Relaxed point defects in SbAsCo2Hf2 (I-42d)

Each is one defect in a periodic cell, named by the atoms that it adds and removes. Nearby atoms may have rearranged, and its site needn't be the most stable one. Unless it was free, the lattice is the bulk crystal's, which may come from another functional.

Fe in place of one Co atom (As10Co19FeHf20Sb10, charge +1, atomic moments summing to 1.9 μB), loosely relaxed in r2SCAN:
60
Lattice="8.8685 2.9562 -5.8934 -2.9562 8.8685 -5.8934 8.8685 2.9562 5.8934" pbc="T T T"
Sb 5.92 8.85 -8.848
Hf 5.862 11.777 -8.756
As 8.873 11.82 -8.85
Co 4.438 7.343 -7.372
Co 7.387 10.388 -7.367
Co 10.353 13.269 -7.366
Hf 8.809 5.957 -5.987
As 5.897 5.903 -5.895
Hf 0.058 8.802 -5.921
Sb 2.981 8.87 -5.894
Hf 5.923 8.865 -5.858
Sb 8.878 8.878 -5.893
Hf 11.831 8.874 -5.86
As 5.92 11.823 -5.886
Hf 8.875 11.824 -5.94
As 11.829 11.821 -5.898
Co 4.485 4.433 -4.42
Fe 10.414 4.437 -4.425
Co 1.443 7.38 -4.433
Co 7.344 7.394 -4.428
Co 4.485 10.345 -4.424
Co 10.398 10.348 -4.426
Co 13.257 13.301 -4.42
As 5.903 2.958 -2.956
Hf 0.007 5.902 -2.989
Sb 2.961 5.911 -2.951
Hf 5.911 5.915 -2.989
As 5.912 8.863 -2.952
As 11.824 8.891 -2.954
Hf 5.916 11.82 -2.996
Sb 8.871 11.826 -2.968
Hf 11.831 11.83 -2.991
Hf 2.96 2.956 -2.909
Sb 8.866 5.915 -2.943
Hf 11.879 5.988 -2.927
Hf 2.962 8.866 -2.908
Hf 8.87 8.873 -2.907
Hf 14.782 8.862 -2.911
Co 4.444 1.514 -1.481
Co 1.472 4.392 -1.483
Co 7.388 4.386 -1.472
Co 4.436 7.438 -1.479
Co 10.355 7.444 -1.472
Co 16.256 7.437 -1.483
Co 7.399 10.293 -1.486
As 2.963 2.954 0.002
Hf 5.924 2.958 -0.049
Sb 5.914 5.915 -0.007
Hf 8.869 5.91 0.041
Sb 11.824 5.91 0.016
Hf 14.778 5.909 0.033
As 8.868 8.849 0.001
Hf 5.914 8.864 -0.049
Hf 11.826 8.868 -0.044
Sb 5.913 11.816 -0.013
Co 4.401 4.446 1.476
Co 10.302 4.433 1.469
Co 7.44 7.39 1.466
Sb 5.929 2.949 2.937
As 8.873 5.904 2.93

Fe in place of one Co atom (As10Co19FeHf20Sb10, charge +3, atomic moments summing to 3.7 μB), loosely relaxed in r2SCAN:
60
Lattice="8.8685 2.9562 -5.8934 -2.9562 8.8685 -5.8934 8.8685 2.9562 5.8934" pbc="T T T"
Sb 5.916 8.856 -8.848
Hf 5.865 11.779 -8.754
As 8.869 11.826 -8.849
Co 4.439 7.343 -7.371
Co 7.39 10.385 -7.366
Co 10.353 13.268 -7.372
Hf 8.803 5.952 -5.99
As 5.891 5.904 -5.895
Hf 0.056 8.795 -5.922
Sb 2.974 8.875 -5.893
Hf 5.924 8.866 -5.854
Sb 8.874 8.882 -5.891
Hf 11.835 8.875 -5.855
Hf 8.875 11.829 -5.947
As 11.83 11.827 -5.9
Co 4.486 4.431 -4.418
Fe 10.415 4.439 -4.429
Co 1.447 7.374 -4.434
Co 7.347 7.393 -4.432
Co 4.484 10.34 -4.424
Co 10.4 10.342 -4.427
Co 13.261 13.299 -4.419
As 5.904 2.964 -2.956
Hf 0.007 5.902 -2.991
Sb 2.959 5.913 -2.952
Hf 5.914 5.915 -2.994
As 5.909 8.865 -2.952
As 11.822 8.897 -2.953
Hf 5.916 11.817 -3.001
Sb 8.866 11.827 -2.967
Hf 11.83 11.832 -2.999
Hf 2.959 2.958 -2.904
Sb 8.868 5.92 -2.941
Hf 11.875 5.99 -2.925
Hf 2.963 8.858 -2.905
Hf 8.872 8.866 -2.902
Hf 14.783 8.864 -2.908
Co 4.445 1.507 -1.485
Co 1.472 4.39 -1.477
Co 7.389 4.383 -1.472
Co 4.44 7.433 -1.476
Co 10.356 7.438 -1.466
Co 16.257 7.432 -1.488
Co 7.401 10.291 -1.487
Hf 5.921 2.954 -0.056
Hf 5.913 8.869 -0.052
As 2.959 2.955 0.004
As 8.875 2.96 0.007
Sb 5.912 5.918 -0.004
Hf 8.875 5.909 0.047
Sb 11.825 5.912 0.018
Hf 14.78 5.908 0.034
As 8.867 8.851 0.001
Hf 11.827 8.866 -0.043
Sb 5.914 11.821 -0.014
Co 4.404 4.443 1.474
Co 10.309 4.431 1.472
Co 7.44 7.388 1.463
Sb 5.926 2.952 2.939
As 8.874 5.909 2.93

Fe in place of one Co atom (As10Co19FeHf20Sb10, atomic moments summing to 1 μB), loosely relaxed in r2SCAN:
60
Lattice="8.8685 2.9562 -5.8934 -2.9562 8.8685 -5.8934 8.8685 2.9562 5.8934" pbc="T T T"
Sb 5.929 8.861 -8.853
As 8.87 11.835 -8.863
Hf 5.896 11.8 -8.793
Co 4.445 7.348 -7.379
Co 7.398 10.389 -7.372
Co 10.365 13.263 -7.371
Hf 8.85 5.938 -5.963
Hf 8.88 11.827 -5.953
As 5.915 5.906 -5.904
Hf 0.039 8.838 -5.889
Sb -2.941 8.871 -5.903
Sb 2.976 8.874 -5.906
Hf 5.925 8.868 -5.864
Sb 8.881 8.875 -5.905
Hf 11.838 8.869 -5.867
As 5.923 11.826 -5.898
As 11.835 11.822 -5.907
Co 4.493 4.435 -4.43
Fe 10.41 4.436 -4.432
Co 1.451 7.385 -4.437
Co 7.35 7.397 -4.432
Co 4.49 10.348 -4.43
Co 10.403 10.347 -4.436
Co 13.263 13.3 -4.431
As 5.917 2.959 -2.961
Hf 0.013 5.914 -2.999
Sb 2.97 5.911 -2.958
Hf 5.923 5.915 -2.997
Sb 8.883 5.909 -2.961
Hf 11.862 5.948 -2.976
As 5.92 8.868 -2.959
As 11.83 8.879 -2.96
Hf 5.922 11.825 -2.996
Sb 8.88 11.823 -2.967
Hf 11.838 11.827 -3.002
Hf 2.967 2.959 -2.912
Hf 2.965 8.869 -2.918
Hf 8.877 8.87 -2.918
Hf 14.79 8.869 -2.919
Co 4.453 1.523 -1.494
Co 1.485 4.397 -1.491
Co 7.395 4.392 -1.479
Co 4.444 7.44 -1.486
Co 10.358 7.447 -1.48
Co 16.264 7.439 -1.492
Co 7.4 10.296 -1.493
Hf 5.923 2.96 -0.053
Hf 5.922 8.87 -0.055
Hf 11.835 8.872 -0.052
As 2.957 2.947 -0.001
Sb 5.922 5.915 -0.014
Hf 8.88 5.914 0.025
Sb 11.835 5.913 -0.005
Hf 14.792 5.911 0.027
As 8.875 8.861 -0.012
Co 4.406 4.445 1.466
Co 10.311 4.436 1.462
Co 7.448 7.393 1.457
Sb 5.93 2.954 2.934
As 8.88 5.912 2.929

Fe in place of one Co atom (As10Co19FeHf20Sb10, charge +2, atomic moments summing to 2.8 μB), loosely relaxed in r2SCAN:
60
Lattice="8.8685 2.9562 -5.8934 -2.9562 8.8685 -5.8934 8.8685 2.9562 5.8934" pbc="T T T"
As 8.871 11.823 -8.85
Sb 5.918 8.851 -8.849
Hf 5.865 11.778 -8.755
Co 4.438 7.344 -7.372
Co 7.388 10.386 -7.364
Co 10.354 13.27 -7.366
Hf 8.807 5.954 -5.991
As 5.895 5.904 -5.895
Hf 0.058 8.799 -5.921
Sb 2.975 8.872 -5.894
Hf 5.922 8.864 -5.855
Sb 8.875 8.88 -5.895
Hf 11.836 8.874 -5.858
Hf 8.876 11.826 -5.945
As 11.829 11.824 -5.899
Co 4.486 4.433 -4.417
Fe 10.413 4.436 -4.428
Co 1.446 7.379 -4.431
Co 7.347 7.395 -4.429
Co 4.484 10.343 -4.424
Co 10.399 10.345 -4.427
Co 13.259 13.3 -4.419
As 5.903 2.96 -2.956
Hf 0.007 5.902 -2.991
Sb 2.959 5.913 -2.952
Hf 5.916 5.915 -2.991
As 5.912 8.863 -2.954
As 11.821 8.892 -2.953
Hf 5.916 11.818 -2.999
Sb 8.866 11.826 -2.968
Hf 11.831 11.83 -2.997
Hf 2.96 2.956 -2.906
Sb 8.868 5.916 -2.942
Hf 11.877 5.987 -2.928
Hf 2.963 8.865 -2.906
Hf 8.871 8.869 -2.903
Hf 14.783 8.863 -2.908
Co 4.444 1.51 -1.482
Co 1.474 4.392 -1.48
Co 7.389 4.386 -1.47
Co 4.437 7.435 -1.478
Co 10.356 7.441 -1.468
Co 16.256 7.435 -1.484
Co 7.399 10.293 -1.485
Hf 5.922 2.958 -0.052
Hf 5.914 8.865 -0.05
As 2.964 2.953 0.002
As 8.875 2.958 0.007
Sb 5.911 5.916 -0.007
Hf 8.871 5.911 0.043
Sb 11.823 5.912 0.016
Hf 14.779 5.909 0.036
As 8.867 8.85 0
Hf 11.826 8.868 -0.044
Sb 5.912 11.817 -0.015
Co 4.403 4.445 1.478
Co 10.306 4.433 1.471
Co 7.44 7.388 1.466
Sb 5.926 2.951 2.938
As 8.873 5.906 2.93

Fe in place of one Co atom (As24Co47FeHf48Sb24, charge -1), relaxed in r2SCAN:
144
Lattice="-8.8685 -8.8685 -5.8934 8.8685 -8.8685 -5.8934 5.9123 -5.9123 11.7868" pbc="T T T"
Fe 1.53 -16.258 -10.313
Hf -2.945 -14.781 -8.88
Hf 2.952 -14.784 -8.883
Hf 0.007 -17.735 -8.807
Sb 0.008 -14.789 -8.848
Co 1.479 -19.177 -7.359
Co -4.433 -13.257 -7.368
Co 1.473 -13.248 -7.357
Hf 2.956 -17.737 -5.945
Hf -0.002 -14.782 -5.864
Sb 2.956 -14.779 -5.898
Hf 5.911 -14.78 -5.854
Hf -2.956 -11.824 -5.933
As 0 -11.825 -5.892
Hf 2.956 -11.827 -5.935
As 5.912 -11.826 -5.893
Sb -8.858 -8.86 -5.884
Sb -2.958 -8.867 -5.893
Hf -0.002 -8.871 -5.853
Sb 2.959 -8.87 -5.893
Hf 5.923 -8.869 -5.855
Hf -5.914 -8.864 -5.848
Co 4.481 -19.214 -4.421
Co 1.43 -16.259 -4.421
Co -1.431 -13.304 -4.419
Co 4.48 -13.302 -4.418
Co -4.472 -10.356 -4.418
Co 7.335 -10.355 -4.423
Co 1.431 -10.346 -4.418
Co -1.428 -7.39 -4.42
Co 4.482 -7.391 -4.42
Sb 2.955 -17.738 -2.951
Hf 5.913 -17.738 -2.987
Hf -5.913 -11.814 -2.985
Hf -0.002 -11.824 -2.986
Hf 5.913 -11.825 -2.986
As -5.928 -8.852 -2.961
Hf -0.001 -5.911 -2.986
As 0 -14.782 -2.949
Hf 2.954 -14.782 -2.912
As 5.913 -14.781 -2.948
Sb -2.958 -11.824 -2.945
Sb 2.956 -11.824 -2.947
Sb 8.868 -11.82 -2.947
Hf -2.967 -8.87 -2.909
As -0.001 -8.868 -2.945
Hf 2.959 -8.869 -2.908
As 5.915 -8.87 -2.947
Sb -2.957 -5.911 -2.946
Sb 2.96 -5.911 -2.947
Co 4.428 -22.127 -1.481
Co -1.478 -16.212 -1.474
Co 4.432 -16.211 -1.477
Co 1.478 -13.35 -1.473
Co 7.39 -13.353 -1.472
Co -1.477 -10.299 -1.472
Co 4.432 -10.302 -1.471
Co -4.424 -7.439 -1.464
Co 1.48 -7.436 -1.473
Co 7.384 -7.437 -1.467
Co -1.476 -4.386 -1.473
As 2.96 -20.693 -0.001
Hf 5.919 -20.7 -0.036
Hf 2.957 -17.739 0.038
Sb 5.912 -17.739 -0.002
Hf 8.869 -17.749 0.04
Hf -0.001 -14.781 -0.038
As 2.957 -14.782 -0.001
Hf 5.912 -14.786 -0.041
As 8.868 -14.786 0
Hf -2.957 -11.824 0.043
Sb 0.001 -11.822 0.004
Hf 2.955 -11.826 0.042
Sb 5.912 -11.827 0
Hf 8.869 -11.826 0.038
As -2.956 -8.867 0
Hf 0 -8.867 -0.039
As 2.957 -8.868 0.001
Hf 5.912 -8.869 -0.041
As 8.868 -8.871 -0.003
Sb 0 -5.908 0.001
Hf 2.958 -5.908 0.04
Sb 5.915 -5.913 -0.002
As 2.957 -2.955 -0.001
Hf 0 -2.945 -0.04
Co 4.381 -19.208 1.475
Co 1.526 -16.26 1.47
Co 7.437 -16.26 1.473
Co -1.524 -13.303 1.473
Co 4.388 -13.305 1.473
Co 10.298 -13.306 1.473
Co 1.527 -10.345 1.474
Co 7.435 -10.35 1.474
Co -1.523 -7.389 1.473
Co 4.386 -7.39 1.475
Co 1.526 -4.434 1.474
As 2.957 -17.738 2.945
As 8.868 -17.741 2.948
Hf 2.954 -14.783 2.908
Sb 5.912 -14.785 2.947
Hf 8.869 -14.786 2.908
Sb 11.827 -14.78 2.947
As -2.956 -11.825 2.949
As 2.957 -11.826 2.947
As 8.869 -11.827 2.946
Sb -0.001 -8.868 2.949
Hf 2.956 -8.869 2.909
Sb 5.913 -8.868 2.946
Hf 8.868 -8.869 2.903
As 2.957 -5.909 2.948
Hf 5.911 -17.749 2.986
Sb 0.001 -14.781 2.951
Hf 0.001 -11.825 2.997
Hf 5.911 -11.829 2.986
Hf 11.825 -11.827 2.985
Hf 0.001 -5.911 2.986
Hf 5.912 -5.912 2.987
Co 4.436 -16.308 4.419
Co 10.348 -16.306 4.42
Co 1.489 -13.254 4.41
Co 7.39 -13.258 4.42
Co -1.477 -10.386 4.412
Co 4.436 -10.394 4.419
Co 10.344 -10.393 4.417
Co 1.48 -7.343 4.419
Co 4.435 -4.483 4.423
As -0.017 -11.843 5.909
Hf 2.946 -11.825 5.854
As 5.911 -11.826 5.893
Hf 8.871 -11.827 5.852
Sb 2.955 -8.87 5.896
Hf 5.911 -8.87 5.934
Sb 8.869 -8.868 5.892
Hf 2.957 -5.914 5.854
As 5.913 -5.913 5.897
Sb 2.955 -2.955 5.893
Co 1.44 -10.339 7.366
Co 7.344 -10.349 7.365
Co 4.483 -7.391 7.366
As 5.914 -8.868 8.84
Hf 5.913 -5.913 8.811
Hf 2.956 -8.871 8.879
Hf 8.87 -8.869 8.879
Co 7.388 -7.446 10.304
